Relaxed structures: CsKCdPb

The amount of Ba in CsKCdPb was varied, by putting it in place of one K atom in cells of 32 and 16 atoms. In each cell the atoms and the lattice relaxed.

CsKCdPb (Ama2), relaxed in vdW-DF3-opt2 (Quantum ESPRESSO):
{"group": "Ama2", "cell": {"a": 6.783, "b": 8.707, "c": 11.393}, "sites": [["Cd", "4a", 0, 0, 0.3167], ["Cs", "4b", 0.25, 0.3471, 0.5001], ["K", "4b", 0.25, 0.355, 0.1564], ["Pb", "4b", 0.25, 0.2344, 0.8364]]}

Ba substituting for K in CsKCdPb (Ama2), 12.5% Ba, relaxed in r2SCAN (our DFT code):
32
Lattice="-6.7066 8.9859 -0.0525 6.7066 8.9859 -0.0525 0 0.0693 -11.5444" pbc="T T T"
Cs -5.03 7.872 -11.155
K 1.677 3.297 -9.872
K 1.677 12.204 -9.939
K -1.712 14.84 -9.775
K -1.642 5.855 -9.723
Cd -0.029 9.012 -7.972
Cd 3.383 9.012 -7.972
Pb -1.69 2.373 -7.887
Pb -1.663 11.359 -7.94
Pb 1.677 6.744 -7.689
Cd -3.281 9.04 -7.714
Cd 6.634 9.04 -7.714
Pb -5.03 6.824 -7.257
Cs 1.677 12.155 -5.987
Cs 1.677 3.213 -5.949
Cs -1.617 5.734 -5.776
Cs -1.736 14.72 -5.828
K -1.606 10.356 -4.149
K 4.96 10.356 -4.149
K 1.677 7.686 -3.977
Ba -5.03 7.701 -3.637
Pb -5.03 11.184 -2.154
Cd -3.302 13.496 -2.187
Cd 0.09 13.467 -2.172
Cd 3.263 13.467 -2.172
Cd -0.051 4.51 -2.135
Pb 1.677 11.095 -2.14
Pb -1.787 6.805 -1.888
Pb -1.566 15.791 -1.94
Cs -1.671 10.319 -0.23
Cs 5.024 10.319 -0.23
Cs 1.677 7.694 -0.083

Ba substituting for K in CsKCdPb (Ama2), 12.5% Ba, relaxed in PBEsol (our DFT code):
32
Lattice="-6.5851 8.8761 -0.0536 6.5851 8.8761 -0.0536 0 0.0709 -11.3645" pbc="T T T"
Cs -4.939 7.779 -10.993
K 1.646 12.074 -9.794
K 1.646 3.254 -9.74
K -1.623 5.792 -9.574
K -1.67 14.669 -9.628
Pb -1.657 2.377 -7.762
Cd -0.026 8.904 -7.842
Cd 3.318 8.904 -7.842
Pb -1.635 11.253 -7.816
Pb 1.646 6.625 -7.555
Cd -3.23 8.928 -7.607
Cd 6.522 8.928 -7.607
Pb 1.646 15.569 -7.216
Cs 1.646 3.176 -5.854
Cs 1.646 12.004 -5.887
Cs -1.596 5.668 -5.667
Cs -1.696 14.544 -5.721
K -1.587 10.221 -4.115
K 4.88 10.221 -4.115
K 1.646 7.584 -3.926
Ba -4.939 7.603 -3.604
Cd -3.251 13.332 -2.151
Cd -0.042 4.456 -2.097
Pb 1.646 10.94 -2.101
Pb -4.939 11.008 -2.136
Cd 0.075 13.304 -2.145
Cd 3.218 13.304 -2.145
Pb -1.543 15.633 -1.899
Pb -1.75 6.757 -1.845
Cs -1.64 10.201 -0.215
Cs 4.933 10.201 -0.215
Cs 1.646 7.603 -0.056

Ba substituting for K in CsKCdPb (Ama2), 12.5% Ba, relaxed in vdW-DF3-opt2 (Quantum ESPRESSO):
32
Lattice="-6.6578 8.8801 -0.0349 6.6578 8.8801 -0.0349 0 0.0473 -11.3155" pbc="T T T"
Cs -4.993 7.754 -10.964
K 1.664 3.247 -9.678
K 1.664 12.099 -9.715
K -1.677 14.652 -9.574
K -1.652 5.772 -9.539
Cd -0.028 8.89 -7.802
Cd 3.357 8.89 -7.802
Pb -1.666 2.381 -7.689
Pb -1.663 11.262 -7.724
Cd -3.28 8.907 -7.566
Cd 6.609 8.907 -7.566
Pb 1.664 6.583 -7.524
Pb 1.664 15.496 -7.212
Cs 1.664 3.161 -5.791
Cs 1.664 11.966 -5.814
Cs -1.718 14.552 -5.668
Cs -1.611 5.671 -5.633
K -1.6 10.205 -4.052
K 4.929 10.205 -4.052
K 1.664 7.581 -3.912
Ba -4.993 7.608 -3.638
Cd -0.042 4.46 -2.092
Pb -4.993 10.987 -2.068
Cd -3.287 13.34 -2.127
Cd 0.07 13.312 -2.114
Cd 3.258 13.312 -2.114
Pb 1.664 10.924 -2.038
Pb -1.562 15.674 -1.869
Pb -1.767 6.794 -1.834
Cs -1.658 10.215 -0.156
Cs 4.987 10.215 -0.156
Cs 1.664 7.587 -0.042

Ba substituting for K in CsKCdPb (Ama2), 12.5% Ba, relaxed in r2SCAN+rVV10 (our DFT code):
32
Lattice="-6.5872 8.9098 -0.0414 6.5872 8.9098 -0.0414 0 0.0554 -11.3913" pbc="T T T"
Cs -4.94 7.827 -11.04
K 1.647 12.133 -9.783
K 1.647 3.275 -9.737
K -1.638 5.802 -9.564
K -1.656 14.712 -9.605
Cd -0.025 8.931 -7.859
Cd 3.319 8.931 -7.859
Pb -1.652 2.367 -7.779
Pb -1.642 11.277 -7.82
Pb 1.647 6.652 -7.565
Cd -3.237 8.95 -7.631
Cd 6.53 8.95 -7.631
Pb 1.647 15.612 -7.246
Cs 1.647 3.19 -5.862
Cs 1.647 12.042 -5.891
Cs -1.585 5.649 -5.676
Cs -1.709 14.559 -5.718
K -1.574 10.242 -4.073
K 4.867 10.242 -4.073
K 1.647 7.601 -3.891
Ba -4.94 7.629 -3.62
Cd -3.255 13.377 -2.151
Cd -0.039 4.467 -2.109
Pb 1.647 10.991 -2.098
Pb -4.94 11.05 -2.12
Cd 0.07 13.355 -2.135
Cd 3.224 13.355 -2.135
Pb -1.556 15.684 -1.887
Pb -1.738 6.774 -1.846
Cs -1.638 10.227 -0.199
Cs 4.932 10.227 -0.199
Cs 1.647 7.656 -0.047

Ba substituting for K in CsKCdPb (Ama2), 12.5% Ba, relaxed in HSE06 (our DFT code):
32
Lattice="-6.8086 9.0582 -0.0381 6.8086 9.0582 -0.0381 0 0.0508 -11.6502" pbc="T T T"
Cs -5.106 7.847 -11.229
K 1.702 3.269 -9.956
K 1.702 12.257 -10.019
K -1.771 14.91 -9.888
K -1.634 5.852 -9.85
Cd -0.02 9.081 -8.014
Cd 3.424 9.081 -8.014
Pb -1.684 11.419 -7.955
Pb -1.72 2.361 -7.917
Pb 1.702 6.803 -7.783
Cd -3.343 9.118 -7.736
Cd 6.748 9.118 -7.736
Pb -5.106 6.897 -7.303
Cs 1.702 3.237 -5.97
Cs 1.702 12.261 -6.01
Cs -1.759 14.876 -5.883
Cs -1.645 5.818 -5.845
K -1.626 10.446 -4.19
K 5.03 10.446 -4.19
K 1.702 7.796 -4.084
Ba -5.106 7.764 -3.693
Cd -3.367 13.604 -2.18
Cd -0.038 4.546 -2.142
Pb 1.702 11.208 -2.12
Pb -5.106 11.287 -2.116
Cd 0.083 13.565 -2.141
Cd 3.321 13.565 -2.141
Pb -1.588 15.887 -1.955
Pb -1.817 6.828 -1.917
Cs -1.7 10.395 -0.189
Cs 5.104 10.395 -0.189
Cs 1.702 7.723 -0.104

Ba substituting for K in CsKCdPb (Ama2), 25% Ba, spin-polarized, relaxed in r2SCAN (our DFT code):
16
Lattice="0 8.9293 -0.1833 6.7146 -4.3453 -5.6825 -6.7146 -4.3453 -5.6825" pbc="T T T"
K -1.683 -2.916 -9.762
K 1.679 -5.573 -9.645
Cd -3.464 0.117 -7.945
Pb -1.826 2.493 -7.869
Cd -0.185 0.163 -7.757
Cd 3.542 0.163 -7.757
Pb 1.679 -1.992 -7.37
Cs 1.679 3.25 -5.939
Cs -1.698 -3.063 -5.834
Cs 5.055 -3.063 -5.834
Cs -5.036 3.341 -5.529
K -1.674 1.429 -4.079
Ba 1.679 -1.267 -3.658
Cd 0.107 4.462 -2.262
Pb -1.531 6.839 -2.186
Pb 1.679 2.053 -2.074

Ba substituting for K in CsKCdPb (Ama2), 25% Ba, spin-polarized, relaxed in PBEsol (our DFT code):
16
Lattice="0 8.7821 -0.1403 6.6084 -4.2997 -5.6169 -6.6084 -4.2997 -5.6169" pbc="T T T"
K 1.652 -5.514 -9.556
K -1.655 -2.913 -9.626
Cd -3.405 0.083 -7.821
Pb -1.797 2.46 -7.727
Cd -0.17 0.13 -7.642
Cd 3.474 0.13 -7.642
Pb 1.652 -2.045 -7.291
Cs 1.652 3.157 -5.834
Cs -1.663 -3.031 -5.727
Cs 4.968 -3.031 -5.727
Cs -4.956 3.249 -5.446
K -1.649 1.387 -4.009
Ba 1.652 -1.273 -3.632
Cd 0.101 4.382 -2.204
Pb -1.507 6.759 -2.11
Pb 1.652 1.972 -2.043

Ba substituting for K in CsKCdPb (Ama2), 25% Ba, spin-polarized, relaxed in r2SCAN+rVV10 (our DFT code):
16
Lattice="0 8.8588 -0.1428 6.6049 -4.3356 -5.628 -6.6049 -4.3356 -5.628" pbc="T T T"
K -1.623 -2.941 -9.628
K 1.651 -5.57 -9.544
Cd -3.392 0.089 -7.839
Cd -0.158 0.128 -7.662
Cd 3.46 0.128 -7.662
Pb -1.778 2.464 -7.746
Pb 1.651 -2.062 -7.321
Cs 1.651 3.214 -5.844
Cs -1.676 -3.079 -5.745
Cs 4.978 -3.079 -5.745
Cs -4.954 3.303 -5.477
K -1.679 1.394 -4
Ba 1.651 -1.258 -3.659
Cd 0.09 4.424 -2.211
Pb -1.525 6.8 -2.118
Pb 1.651 2.023 -2.044
